Relaxed structures from a DFT study of one CO2 molecule in hydrogenated amorphous silicon carbide (SiC:H) with 42% H (modelled as Si40C44H60)

They can include metastable forms, forms that only their symmetry keeps from distorting, and reference structures, such as a clean host or a free molecule. Many lattices were held, and may come from another functional. Learned potentials proposed many of the starting structures, and made any amorphous part.

A cell of the film with one added CO2 (45 C, 60 H, 2 O and 40 Si atoms), relaxed in r2SCAN+rVV10:
147
Lattice="11.4474 0.0899 0.2457 0.0923 10.924 -0.1013 0.2457 -0.1011 11.2469" pbc="T T T"
C 1.91 2.503 0.126
Si 3.047 1 0.253
H 6.24 9.446 0.34
C 3.504 5.296 0.419
H 2.853 9.566 0.427
C 2.158 10.41 0.46
Si 5.23 5.805 0.938
C 8.568 8.081 0.945
H 5.362 0.552 0.967
C 10.575 2.032 1.01
H 7.342 2.714 1.012
C 9.473 5.016 0.985
O 2.001 7.702 1.039
Si 10.41 8.687 0.975
H 10.484 5.387 1.198
H 4.903 7.212 1.223
H 3.041 5.219 1.41
H 11.047 7.423 1.375
Si 9.552 0.535 1.523
C 4.484 0.979 1.471
Si 0.712 2.54 1.634
C 1.526 6.848 1.674
H 5.504 3.619 1.774
H 4.768 1.949 1.88
H 9.014 4.814 1.966
Si 1.244 10.446 2.075
H 0.576 3.868 2.243
H 7.08 9.987 2.163
C 10.828 10.098 2.175
H 4.258 0.314 2.313
C 5.676 4.569 2.3
O 1.103 5.978 2.329
H 7.258 1.059 2.371
H 6.758 4.592 2.49
H 5.454 8.109 2.593
Si 7.712 8.742 2.638
H 3.211 9.115 2.719
C 8.259 1.121 2.81
C 1.286 1.265 2.845
H 6.462 6.699 2.773
H 8.491 2.187 2.921
H 2.344 1.458 3.073
C 6.269 7.69 3.185
C 2.3 9.398 3.256
H 3.398 5.069 3.643
H 8.64 6.179 3.609
H 10.813 7.885 3.562
H 1.868 8.479 3.659
H 0.768 1.356 3.803
H 4.455 1.981 3.91
Si 4.749 4.497 3.927
Si 10.49 9.298 3.864
H 7.899 3.524 4.023
H 10.651 4.404 4.113
H 2.609 10.004 4.115
H 0.889 6.853 4.242
C 8.677 9.36 4.177
Si 8.278 0.395 4.557
H 10.555 1.458 4.575
H 5.078 9.873 4.58
C 4.589 2.756 4.67
C 8.75 6.256 4.7
Si 5.553 7.35 4.886
H 4.139 7.823 4.963
C 7.713 3.496 5.102
Si 10.451 5.442 5.173
C 5.587 5.541 5.233
C 0.416 6.517 5.154
H 0.929 9.922 5.2
C 9.825 1.339 5.38
H 2.001 2.102 5.38
Si 8.422 7.948 5.459
Si 6.173 2.495 5.621
Si 7.41 5.259 5.562
C 11.347 9.655 5.551
C 6.74 0.698 5.746
H 2.696 5.107 5.654
H 1.146 5.929 5.711
Si 5.846 9.975 5.855
Si 3.211 2.694 6.007
Si 9.209 2.99 6.106
C 6.656 8.201 6.125
H 8.19 9.93 6.269
C 3.059 4.486 6.475
Si 11.333 8.017 6.505
Si 10.389 10.929 6.53
C 10.244 4.534 6.811
Si 4.811 4.96 6.866
C 9.554 7.722 6.986
C 8.731 10.371 7.093
H 0.848 2.741 7.286
C 5.755 3.347 7.296
H 2.426 4.64 7.348
H 4.288 8.862 7.294
C 7.609 5.649 7.445
C 4.8 9.826 7.379
Si 7.535 0.881 7.455
H 1.681 6.938 7.544
H 4.032 10.577 7.514
C 3.422 1.842 7.719
C 8.468 2.49 7.665
H 2.894 0.891 7.8
Si 9.358 6.024 7.785
Si 6.565 7.236 7.824
C 0.949 7.717 7.784
H 4 7.005 8.002
H 1.531 8.622 7.999
Si 7.304 3.918 8.116
Si 11.45 3.897 8.118
C 4.9 6.387 8.115
H 0.398 0.599 8.248
Si 8.858 8.953 8.21
H 2.778 2.526 8.3
H 0.847 4.944 8.3
C 10.807 0.374 8.387
Si 5.103 2.142 8.586
Si 9.681 1.815 8.879
Si 5.865 9.921 8.928
C 6.452 0.756 8.983
H 2.104 10.087 9.012
H 4.856 5.981 9.135
C 7.243 8.576 9.108
H 2.744 4.231 9.399
C 9.914 6.31 9.635
Si 10.188 10.059 9.647
C 10.831 3.022 9.73
Si 11.565 7.381 9.665
H 10.408 5.353 9.877
H 3.841 0.709 10.135
H 4.953 9.654 10.069
Si 7.956 1.132 10.236
C 5.059 3.037 10.237
H 6.621 6.342 10.185
H 1.061 6.418 10.181
Si 6.794 3.912 10.333
Si 1.298 10.255 10.252
Si 0.55 1.717 10.489
C 11.409 9.022 10.566
Si 3.351 3.715 10.654
H 5.256 2.237 10.959
C 6.943 5.674 10.997
Si 7.817 9.074 10.989
C 8.933 10.649 11.02
C 7.95 2.731 11.227
H 3.305 6.053 11.159
Si 8.772 6.258 11.306
Si 9.795 3.253 11.37

A cell of the film with one added CO2 (45 C, 60 H, 2 O and 40 Si atoms), relaxed in r2SCAN+rVV10:
147
Lattice="11.4474 0.0899 0.2457 0.0923 10.924 -0.1013 0.2457 -0.1011 11.2469" pbc="T T T"
C 1.935 2.456 0.207
Si 9.571 3.365 0.195
Si 3.074 0.944 0.281
H 6.294 9.378 0.386
H 2.829 9.457 0.394
C 2.172 10.338 0.43
C 3.371 5.391 0.507
H 5.395 0.512 0.996
C 9.484 5.028 1.046
Si 5.138 5.853 1.003
C 8.637 8.067 0.987
Si 10.484 8.65 1.009
C 10.597 2.036 1.086
H 7.353 2.729 1.082
H 10.487 5.429 1.25
H 4.844 7.273 1.276
H 11.297 7.477 1.433
C 4.505 0.903 1.506
H 2.875 5.383 1.491
Si 9.55 0.532 1.557
Si 0.759 2.464 1.727
H 5.298 3.647 1.817
H 4.769 1.863 1.954
H 9.027 4.828 2.028
Si 1.222 10.335 2.029
H 2.029 8.044 2.166
H 7.082 9.96 2.177
C 10.802 10.096 2.18
H 4.285 0.207 2.325
C 5.558 4.58 2.342
H 7.249 1.04 2.407
H 0.714 3.799 2.384
H 6.647 4.53 2.482
H 5.537 8.004 2.606
Si 7.746 8.734 2.659
C 8.25 1.122 2.842
H 6.594 6.631 2.797
C 1.334 1.115 2.893
H 8.467 2.192 2.941
C 2.101 8.893 2.859
H 3.169 9.139 2.937
H 2.391 1.309 3.113
C 6.368 7.62 3.198
H 10.731 7.887 3.558
H 8.641 6.158 3.656
H 3.35 5.108 3.779
H 1.762 8.538 3.828
H 0.825 1.187 3.858
Si 10.447 9.305 3.869
H 4.393 2.006 4.008
Si 4.706 4.521 4.008
H 7.886 3.524 4.077
H 0.789 6.841 4.098
H 10.616 4.366 4.161
C 8.652 9.381 4.211
Si 8.275 0.417 4.596
H 10.565 1.485 4.614
H 5.183 9.83 4.629
C 8.756 6.249 4.744
C 4.558 2.787 4.757
H 4.221 7.788 4.811
Si 5.618 7.334 4.89
C 0.418 6.519 5.07
H 0.826 10.013 5.085
O 2.877 0.033 5.239
C 7.71 3.496 5.158
Si 10.452 5.428 5.207
C 5.6 5.542 5.294
C 9.831 1.357 5.415
H 1.92 2.338 5.439
Si 8.435 7.948 5.489
C 11.304 9.661 5.548
Si 7.417 5.256 5.617
H 1.213 5.956 5.562
C 2.841 9.885 5.585
Si 6.156 2.513 5.688
C 6.749 0.721 5.801
H 2.702 5.212 5.823
Si 5.92 9.967 5.92
O 2.672 8.816 6.017
Si 3.177 2.778 6.091
Si 9.215 3.001 6.153
C 6.682 8.193 6.167
H 8.205 9.95 6.304
Si 11.353 8.002 6.485
C 3.083 4.557 6.608
Si 10.383 10.943 6.559
C 10.266 4.544 6.858
Si 4.84 4.996 6.945
C 9.577 7.728 7.002
C 8.731 10.39 7.136
H 0.86 2.749 7.354
C 5.764 3.369 7.371
H 4.404 8.882 7.45
Si 7.545 0.912 7.513
H 2.486 4.694 7.51
C 7.625 5.654 7.495
C 4.901 9.851 7.467
H 1.64 6.862 7.564
H 4.141 10.607 7.634
C 8.486 2.514 7.722
H 2.916 0.903 7.832
C 3.405 1.877 7.784
Si 9.373 6.031 7.821
C 0.911 7.645 7.801
Si 6.6 7.249 7.875
H 4.035 7.044 8.037
H 1.512 8.531 8.03
Si 7.317 3.933 8.189
Si 11.463 3.906 8.178
C 4.933 6.428 8.18
Si 8.895 8.963 8.235
H 0.408 0.629 8.273
C 10.82 0.392 8.414
H 2.744 2.51 8.401
H 0.845 4.954 8.37
Si 5.093 2.183 8.664
Si 9.697 1.831 8.933
Si 5.945 9.95 9.008
H 2.075 10.1 8.97
C 6.475 0.802 9.057
H 4.867 6.035 9.203
C 7.3 8.582 9.154
H 2.688 4.216 9.499
C 9.895 6.298 9.681
Si 11.548 7.357 9.693
Si 10.205 10.072 9.68
C 10.849 3.027 9.798
H 10.386 5.338 9.917
H 5.021 9.666 10.134
H 3.873 0.706 10.159
H 1.058 6.424 10.226
Si 1.298 10.245 10.235
Si 7.972 1.16 10.295
C 5.038 3.087 10.328
H 6.607 6.362 10.257
Si 6.787 3.938 10.414
Si 0.563 1.716 10.556
C 11.42 9.011 10.576
Si 3.313 3.748 10.763
H 5.234 2.279 11.045
Si 7.877 9.059 11.03
C 6.901 5.701 11.085
C 8.949 10.661 11.056
H 3.166 6.134 11.216
C 7.962 2.754 11.298
Si 8.763 6.255 11.363

A cell of the film with one added CO2 (45 C, 60 H, 2 O and 40 Si atoms), relaxed in r2SCAN+rVV10:
147
Lattice="11.4474 0.0899 0.2457 0.0923 10.924 -0.1013 0.2457 -0.1011 11.2469" pbc="T T T"
Si 3.066 0.931 0.224
C 1.929 2.45 0.164
Si 9.552 3.407 0.184
H 2.772 9.433 0.308
H 6.291 9.403 0.331
C 3.344 5.395 0.42
C 2.152 10.336 0.397
H 5.404 0.543 0.914
Si 5.101 5.858 0.944
H 7.328 2.754 1.041
C 9.443 5.068 1.025
C 8.611 8.083 0.964
Si 10.464 8.662 0.992
C 10.58 2.104 1.101
H 10.438 5.482 1.238
H 4.802 7.267 1.252
C 4.51 0.908 1.434
H 2.82 5.409 1.389
H 11.283 7.489 1.409
Si 9.564 0.564 1.526
Si 0.775 2.492 1.709
H 5.311 3.647 1.74
H 4.753 1.872 1.886
H 8.981 4.859 2.003
Si 1.247 10.348 2.022
H 7.082 9.996 2.139
C 10.82 10.119 2.146
H 4.316 0.201 2.25
C 5.547 4.582 2.271
H 7.255 1.039 2.381
H 0.775 3.834 2.352
H 6.636 4.562 2.411
H 2.08 8.054 2.358
H 5.474 8.118 2.567
Si 7.724 8.761 2.625
H 6.48 6.705 2.737
C 8.263 1.141 2.798
C 1.356 1.136 2.868
H 8.467 2.213 2.885
C 2.188 8.99 2.923
H 3.249 9.269 2.859
H 2.418 1.325 3.08
C 6.286 7.693 3.159
H 10.761 7.909 3.511
H 8.648 6.16 3.578
H 3.334 5.061 3.713
H 0.856 1.196 3.838
Si 10.479 9.324 3.835
H 4.458 1.983 3.929
Si 4.704 4.504 3.936
H 7.922 3.538 4.016
H 0.81 6.854 4.035
H 1.978 8.782 3.97
H 10.61 4.338 4.118
C 8.675 9.395 4.158
Si 8.33 0.442 4.542
H 10.623 1.513 4.582
H 5.12 9.927 4.59
C 4.597 2.761 4.686
C 8.764 6.256 4.666
Si 5.565 7.36 4.862
H 4.16 7.859 4.949
C 0.426 6.511 4.994
C 7.738 3.517 5.096
Si 10.457 5.422 5.142
H 0.927 9.905 5.149
C 5.589 5.548 5.212
C 9.878 1.374 5.371
H 2.007 2.127 5.406
Si 8.426 7.95 5.41
Si 7.416 5.274 5.54
H 1.216 5.968 5.517
C 11.343 9.654 5.519
Si 6.201 2.518 5.614
C 6.822 0.751 5.718
H 2.684 5.118 5.735
Si 5.997 10.019 5.798
Si 3.228 2.697 6.034
Si 9.242 3.02 6.104
C 6.691 8.199 6.079
H 8.25 9.964 6.235
Si 11.285 7.966 6.394
C 3.086 4.484 6.527
Si 10.333 0.031 6.623
C 10.281 4.566 6.812
Si 4.848 4.959 6.86
C 9.532 7.725 6.928
O 2.481 9.58 6.864
C 8.76 10.403 7.079
H 4.658 8.945 7.23
H 0.872 2.771 7.34
C 5.785 3.354 7.299
H 2.491 4.625 7.43
C 7.62 5.656 7.419
C 5.095 9.929 7.37
Si 7.582 0.931 7.452
H 4.338 10.691 7.478
H 1.662 7.11 7.617
C 3.455 1.825 7.732
C 8.509 2.535 7.67
H 2.982 0.845 7.765
Si 9.356 6.038 7.762
Si 6.608 7.253 7.799
C 0.712 7.633 7.757
H 4.059 6.994 7.853
C 2.788 9.102 7.892
H 0.902 8.677 8.007
Si 7.321 3.942 8.128
Si 11.47 3.934 8.15
C 4.946 6.398 8.066
Si 8.907 8.971 8.172
H 0.409 0.665 8.251
H 2.766 2.448 8.329
H 0.85 4.991 8.328
C 10.825 0.425 8.385
Si 5.124 2.177 8.608
Si 9.706 1.864 8.898
O 3.126 8.579 8.886
C 6.525 0.836 9.009
Si 6.029 9.979 8.952
H 1.832 10.468 8.981
H 4.82 6.063 9.104
C 7.327 8.581 9.107
H 2.67 4.173 9.423
C 9.819 6.294 9.649
Si 10.195 10.092 9.638
Si 11.459 7.323 9.681
C 10.839 3.066 9.781
H 10.304 5.327 9.877
H 3.86 0.686 10.102
H 5.08 9.726 10.057
H 1 6.393 10.171
H 6.574 6.38 10.199
Si 7.986 1.194 10.256
C 5.035 3.088 10.265
Si 1.184 10.306 10.289
Si 6.777 3.955 10.358
Si 0.511 1.754 10.569
C 11.382 9 10.551
Si 3.302 3.736 10.695
H 5.235 2.282 10.983
C 6.862 5.721 11.03
Si 7.88 9.078 10.993
C 8.953 10.685 11.014
H 3.163 6.133 11.101
C 7.953 2.782 11.263
Si 8.713 6.274 11.328

A cell of the film with one added CO2 (45 C, 60 H, 2 O and 40 Si atoms), relaxed in r2SCAN+rVV10:
147
Lattice="11.5108 0.0147 0.3365 0.017 11.3964 0.351 0.337 0.3487 11.2962" pbc="T T T"
C 2.857 0.782 0.298
H 0.672 6.47 0.27
H 7.398 1.219 0.363
Si 1.087 1.454 0.447
H 10.181 3.804 0.451
H 6.623 8.041 0.526
H 8.934 6.175 0.605
C 4.275 3.671 0.685
C 8.007 0.472 0.921
C 11.124 0.315 1.012
H 3.367 4.22 0.957
Si 10.341 8.066 0.967
H 5.331 10.139 1.099
Si 9.578 1.465 1.239
H 6.995 5.267 1.413
C 9.438 6.552 1.505
H 4.821 3.419 1.6
Si 1.673 8.919 1.701
H 10.195 5.796 1.763
C 1.023 2.518 1.999
H 1.754 3.339 2.029
C 5.24 10.498 2.131
H 1.9 5.708 2.203
Si 6.721 0.134 2.288
H 4.696 6.686 2.264
Si 3.564 11.426 2.26
H 6.633 8.356 2.394
C 11.225 8.9 2.439
H 6.205 1.522 2.504
H 11.546 2.99 2.47
C 7.19 5.141 2.486
H 9.61 1.972 2.642
H 7.766 4.21 2.58
Si 2.305 7.05 2.703
H 8.212 8.963 2.722
Si 8.293 6.612 2.937
C 2.753 9.867 2.928
Si 11.013 10.678 2.874
H 6.226 4.986 2.966
H 3.762 2.26 3.096
C 4.174 7.198 3.088
C 7.444 8.273 3.124
Si 4.42 9.109 3.203
C 3.338 1.265 3.285
H 9.635 10.848 3.377
Si 1.486 1.471 3.549
H 11.403 4.965 3.815
C 0.636 11.168 4.022
H 3.819 0.862 4.184
C 1.231 7.725 4.188
Si 10.873 8.089 4.21
H 4.122 4.812 4.264
H 1.888 5.07 4.298
C 7.301 10.972 4.351
C 9.385 6.642 4.461
Si 1.802 9.692 4.496
H 8.336 11.283 4.496
H 0.572 3.4 4.634
H 6.684 0.186 4.687
Si 4.511 6.2 4.677
Si 6.923 9.175 4.717
H 8.55 3.716 4.765
H 6.491 4.836 4.855
Si 10.463 5.241 4.942
C 5.075 9.239 4.942
H 10.006 2.759 5.018
H 9.785 0.43 5.085
C 1.207 2.615 5.054
O 6.362 2.434 5.176
H 2.184 3.102 5.181
Si 1.599 6.206 5.199
C 9.494 3.677 5.321
C 6.277 5.785 5.354
H 4.8 8.273 5.399
C 5.359 2.68 5.721
H 4.542 0.314 5.798
Si 7.985 6.579 5.811
C 10.594 9.161 5.777
Si 11.01 11.04 5.768
C 3.202 6.605 6.064
O 4.361 2.946 6.268
C 7.572 8.314 6.281
H 5.973 5.479 6.369
C 11.489 5.925 6.407
C 2.525 9.814 6.397
Si 4.407 10.245 6.355
H 8.266 11.477 6.527
Si 0.597 2.138 6.78
H 3.435 5.864 6.846
Si 9.078 9.15 6.901
Si 11.402 7.786 6.992
Si 2.331 8.04 7.012
C 11.553 0.35 7.066
Si 9.18 3.775 7.151
C 8.433 5.527 7.385
C 8.481 10.899 7.43
H 5.403 7.13 7.521
H 8.138 2.817 7.628
Si 0.28 4.913 7.611
H 1.733 4.592 7.693
H 7.423 5.238 7.735
Si 6.391 8.213 7.738
H 3.808 0.435 7.921
H 6.383 1.038 7.945
C 5.502 9.846 7.87
Si 1.546 10.794 7.86
C 10.809 3.344 8.016
C 10.013 8.074 8.232
Si 6.892 11.03 8.427
Si 9.987 11.395 8.418
C 2.864 0.341 8.476
Si 2.181 2.094 8.591
H 4.356 3.41 8.571
Si 8.885 6.712 8.774
C 2.736 7.79 8.819
H 4.866 9.821 8.765
H 2.582 6.717 9.008
H 3.803 7.975 8.993
H 11.545 5.774 9.141
C 3.534 3.218 9.268
C 7.335 7.638 9.289
Si 10.429 9.428 9.442
C 0.664 10.058 9.408
H 3.076 4.189 9.507
C 9.936 0.879 9.676
Si 10.684 2.603 9.774
H 6.649 6.917 9.767
C 0.914 2.021 9.928
H 9.37 5.937 9.951
Si 1.708 8.7 10.095
C 7.253 10.644 10.203
H 11.504 6.99 10.487
H 4.81 10.996 10.453
H 5.596 1.925 10.578
Si 7.719 8.887 10.643
Si 3.366 11.202 10.602
H 6.397 11.013 10.769
Si 11.601 11.698 10.775
Si 4.265 2.539 10.884
C 0.523 7.559 10.916
C 9.514 9.394 11.106
Si 8.803 11.216 11.051
H 8.899 3.657 11.224
C 9.938 3.316 11.338
C 2.78 9.564 11.309
H 5.244 4.705 11.401
H 3.714 8.993 11.48

A cell of the film with one added CO2 (45 C, 60 H, 2 O and 40 Si atoms), relaxed in r2SCAN+rVV10:
147
Lattice="11.5108 0.0147 0.3365 0.017 11.3964 0.351 0.337 0.3487 11.2962" pbc="T T T"
C 2.879 0.765 0.26
H 7.4 1.272 0.391
Si 1.119 1.469 0.425
H 0.588 6.559 0.357
H 10.225 3.828 0.451
H 6.586 8.099 0.531
H 8.868 6.223 0.617
C 4.656 3.372 0.666
C 8.01 0.514 0.933
C 11.142 0.338 1.002
Si 10.291 8.11 0.972
H 5.352 10.147 1.108
Si 9.599 1.494 1.238
H 3.9 3.863 1.287
H 5.358 2.89 1.355
H 6.87 5.383 1.46
C 9.39 6.593 1.51
H 10.148 5.83 1.747
Si 1.648 8.923 1.703
C 1.06 2.526 1.983
H 1.806 3.333 2.009
H 0.082 3.008 2.097
C 5.248 10.512 2.137
H 1.898 5.718 2.242
Si 3.569 11.432 2.242
Si 6.73 0.149 2.307
H 4.682 6.701 2.284
H 6.653 8.42 2.395
C 11.201 8.92 2.445
H 7.766 4.271 2.476
C 7.154 5.183 2.503
H 6.219 1.531 2.563
H 9.643 2.003 2.641
Si 2.299 7.071 2.725
H 8.233 8.989 2.778
C 2.746 9.878 2.913
Si 11.012 10.705 2.867
H 6.239 4.957 3.043
Si 8.266 6.641 2.959
H 3.771 2.266 3.074
C 4.167 7.209 3.114
C 7.439 8.31 3.149
Si 4.413 9.125 3.21
C 3.347 1.273 3.265
H 9.632 10.896 3.36
Si 1.498 1.483 3.538
H 11.387 4.978 3.826
C 0.629 11.189 4.018
H 3.843 0.878 4.16
C 1.214 7.751 4.196
Si 10.853 8.112 4.216
H 4.093 4.811 4.312
H 1.869 5.095 4.314
C 7.3 10.999 4.377
C 9.367 6.656 4.475
Si 1.794 9.719 4.486
H 8.343 11.286 4.513
H 0.611 3.428 4.627
H 6.692 0.236 4.705
Si 4.497 6.202 4.702
Si 6.903 9.202 4.739
H 8.538 3.726 4.774
C 5.055 9.274 4.95
C 1.229 2.629 5.048
H 10.001 2.776 5.036
H 6.439 4.787 4.965
Si 10.447 5.258 4.953
H 9.777 0.459 5.076
H 2.215 3.099 5.181
Si 1.581 6.233 5.21
C 9.481 3.691 5.337
C 6.254 5.778 5.399
H 4.774 8.314 5.412
H 4.52 0.369 5.814
Si 7.965 6.586 5.831
C 10.568 9.187 5.776
Si 10.997 11.063 5.762
C 3.182 6.635 6.074
C 7.549 8.325 6.293
H 5.943 5.536 6.429
C 11.475 5.947 6.418
C 2.506 9.849 6.379
Si 4.39 10.293 6.356
H 8.256 11.502 6.524
Si 0.602 2.154 6.771
H 3.409 5.909 6.871
Si 9.054 9.172 6.905
Si 11.378 7.815 6.993
Si 2.301 8.083 6.989
C 11.537 0.373 7.061
Si 9.179 3.795 7.17
C 8.426 5.544 7.41
C 8.465 10.925 7.428
Si 0.266 4.945 7.63
H 5.37 7.163 7.55
H 8.146 2.832 7.653
Si 6.366 8.241 7.75
H 1.724 4.648 7.759
H 7.42 5.244 7.757
Si 1.519 10.801 7.849
H 3.792 0.399 7.917
H 6.37 1.072 7.916
C 5.485 9.877 7.867
C 10.822 3.365 8.014
C 9.991 8.103 8.237
H 4.535 2.903 8.371
Si 6.873 11.066 8.42
Si 9.969 11.428 8.417
C 2.847 0.31 8.47
Si 2.202 2.077 8.57
Si 8.864 6.743 8.792
C 2.668 7.813 8.794
H 4.851 9.849 8.764
H 2.466 6.739 8.914
H 3.737 7.944 8.995
C 3.727 3.062 9.1
H 3.531 4.138 9.132
H 11.484 5.806 9.148
C 7.312 7.675 9.302
Si 10.396 9.46 9.446
C 0.632 10.079 9.402
C 9.936 0.915 9.676
Si 10.704 2.631 9.772
H 6.625 6.961 9.787
C 0.938 2.041 9.913
H 9.346 5.981 9.978
Si 1.653 8.712 10.089
C 7.234 10.696 10.199
H 5.632 1.666 10.438
H 4.777 10.887 10.442
H 11.459 6.963 10.544
Si 7.687 8.936 10.648
Si 3.344 11.157 10.591
Si 4.38 2.405 10.777
H 6.378 11.071 10.76
Si 11.601 11.721 10.766
O 2.159 4.962 10.939
C 0.465 7.591 10.932
Si 8.787 11.263 11.049
C 3.035 5.723 11.077
C 9.481 9.44 11.11
H 8.934 3.702 11.227
O 3.918 6.48 11.197
C 9.969 3.348 11.339
C 2.733 9.547 11.309
H 5.554 4.491 11.422
H 3.659 8.965 11.47

A cell of the film with one added CO2 (45 C, 60 H, 2 O and 40 Si atoms), relaxed in r2SCAN+rVV10:
147
Lattice="11.5108 0.0147 0.3365 0.017 11.3964 0.351 0.337 0.3487 11.2962" pbc="T T T"
C 2.87 0.793 0.218
H 7.41 1.232 0.285
Si 1.1 1.466 0.367
H 6.632 8.054 0.447
H 8.946 6.186 0.527
C 4.333 3.652 0.618
C 8.019 0.485 0.843
C 11.136 0.327 0.934
H 3.442 4.208 0.929
Si 10.352 8.079 0.888
H 5.342 10.152 1.02
Si 9.591 1.477 1.161
H 6.991 5.304 1.33
C 9.449 6.565 1.427
H 4.9 3.368 1.51
Si 1.684 8.931 1.623
H 10.206 5.809 1.687
C 1.037 2.531 1.919
H 1.77 3.35 1.948
H 1.913 5.72 2.123
C 5.252 10.511 2.053
Si 6.733 0.148 2.21
H 4.709 6.698 2.186
Si 3.576 11.438 2.181
H 6.677 8.411 2.302
H 6.216 1.536 2.423
H 11.561 3.004 2.389
C 7.189 5.169 2.402
C 11.236 8.912 2.361
H 7.761 4.234 2.486
H 9.623 1.985 2.564
Si 2.317 7.062 2.624
H 8.259 8.98 2.676
C 2.765 9.878 2.849
Si 11.025 10.69 2.796
H 6.226 5.015 2.883
Si 8.302 6.63 2.858
H 3.777 2.271 3.022
C 4.187 7.209 3.01
C 7.469 8.298 3.049
Si 4.432 9.121 3.125
C 3.35 1.277 3.207
H 9.646 10.861 3.3
Si 1.498 1.483 3.469
H 11.411 4.975 3.736
C 0.648 11.18 3.943
H 3.829 0.87 4.106
C 1.242 7.737 4.109
Si 10.884 8.101 4.132
H 4.133 4.822 4.188
H 1.896 5.082 4.218
C 7.309 10.991 4.276
C 9.394 6.654 4.382
Si 1.814 9.704 4.418
H 8.342 11.306 4.423
H 6.686 0.204 4.607
H 0.577 3.409 4.553
Si 4.522 6.211 4.6
Si 6.935 9.192 4.641
H 8.555 3.729 4.688
H 6.506 4.851 4.772
H 10.01 2.77 4.94
Si 10.47 5.252 4.863
C 5.087 9.251 4.864
H 9.797 0.443 5.006
C 1.217 2.628 4.974
O 6.352 2.457 5.081
H 2.191 3.12 5.1
Si 1.609 6.218 5.12
C 9.5 3.689 5.244
C 6.288 5.797 5.276
H 4.815 8.286 5.321
C 5.359 2.7 5.646
H 4.552 0.327 5.718
Si 7.995 6.592 5.734
C 10.606 9.174 5.699
Si 11.022 11.053 5.69
C 3.212 6.615 5.986
O 4.371 2.961 6.213
C 7.584 8.328 6.203
H 5.985 5.484 6.289
C 11.499 5.937 6.328
C 2.537 9.826 6.319
Si 4.419 10.258 6.276
H 8.277 11.49 6.449
Si 0.608 2.152 6.701
H 3.444 5.874 6.768
Si 9.089 9.163 6.824
Si 11.412 7.798 6.914
Si 2.342 8.052 6.934
C 11.565 0.363 6.987
Si 9.188 3.788 7.074
C 8.443 5.54 7.309
H 5.414 7.144 7.44
C 8.492 10.912 7.351
Si 0.284 4.928 7.535
H 8.145 2.831 7.551
H 1.739 4.614 7.627
H 7.433 5.253 7.659
Si 6.402 8.227 7.659
H 3.821 0.45 7.842
C 5.514 9.86 7.79
Si 1.558 10.808 7.781
H 6.394 1.052 7.863
C 10.818 3.357 7.937
C 10.024 8.087 8.154
Si 6.904 11.043 8.348
Si 9.999 11.408 8.34
C 2.877 0.357 8.397
Si 2.191 2.11 8.513
H 4.341 3.478 8.509
Si 8.895 6.725 8.697
C 2.747 7.801 8.741
H 4.877 9.835 8.686
H 2.591 6.728 8.93
H 3.814 7.984 8.915
H 11.536 5.789 9.061
C 3.527 3.245 9.204
C 7.344 7.653 9.21
C 0.676 10.07 9.329
Si 10.44 9.441 9.363
H 3.042 4.196 9.468
C 9.947 0.89 9.597
Si 10.694 2.615 9.695
H 6.659 6.932 9.688
C 0.923 2.031 9.85
H 9.376 5.953 9.877
Si 1.718 8.711 10.017
C 7.263 10.659 10.124
H 11.513 7.002 10.408
H 4.82 10.998 10.375
H 5.597 1.92 10.461
Si 3.377 11.212 10.523
Si 7.729 8.901 10.564
H 6.408 11.028 10.69
Si 11.612 11.709 10.697
Si 4.28 2.546 10.8
C 0.532 7.571 10.837
C 9.524 9.406 11.027
Si 8.814 11.229 10.972
H 8.911 3.671 11.147
C 2.79 9.575 11.231
C 9.95 3.329 11.259
H 5.298 4.691 11.334
H 3.723 9.005 11.401
H 1.018 6.83 11.487
H 10.532 4.164 11.667
